Relaxed structures: Cs2SiH6

In Cs2SiH6, a fraction x of the Cs atoms was replaced by Rb. Every composition used one cell of 9 atoms with 2 of these sites, and the atoms and the lattice relaxed.

Cs2SiH6 (Fm-3m), relaxed in LDA (Quantum ESPRESSO):
{"group": "Fm-3m", "cell": {"a": 8.177}, "sites": [["Cs", "8c", 0.25, 0.25, 0.25], ["H", "24e", 0, 0, 0.1973], ["Si", "4a", 0, 0, 0]]}

Cs2SiH6 (Fm-3m), relaxed in OFR2 (VASP):
{"group": "Fm-3m", "cell": {"a": 8.398}, "sites": [["Cs", "8c", 0.25, 0.25, 0.25], ["H", "24e", 0, 0, 0.1918], ["Si", "4a", 0, 0, 0]]}

CsRbSiH6 (F-43m), relaxed in PBEsol (our DFT code):
{"group": "F-43m", "cell": {"a": 8.196}, "sites": [["Cs", "4c", 0.25, 0.25, 0.25], ["H", "24f", 0, 0, 0.1976], ["Rb", "4d", 0.25, 0.25, 0.75], ["Si", "4a", 0, 0, 0]]}

CsRbSiH6 (F-43m), relaxed in LDA (Quantum ESPRESSO):
{"group": "F-43m", "cell": {"a": 8.02}, "sites": [["Cs", "4c", 0.25, 0.25, 0.25], ["H", "24f", 0, 0, 0.2013], ["Rb", "4d", 0.25, 0.25, 0.75], ["Si", "4a", 0, 0, 0]]}

CsRbSiH6 (F-43m), relaxed in OFR2 (VASP):
{"group": "F-43m", "cell": {"a": 8.227}, "sites": [["Cs", "4c", 0.25, 0.25, 0.25], ["H", "24f", 0, 0, 0.1958], ["Rb", "4d", 0.25, 0.25, 0.75], ["Si", "4a", 0, 0, 0]]}

Rb2SiH6 (Fm-3m), relaxed in OFR2 (VASP):
{"group": "Fm-3m", "cell": {"a": 8.012}, "sites": [["H", "24e", 0, 0, 0.201], ["Rb", "8c", 0.25, 0.25, 0.25], ["Si", "4a", 0, 0, 0]]}
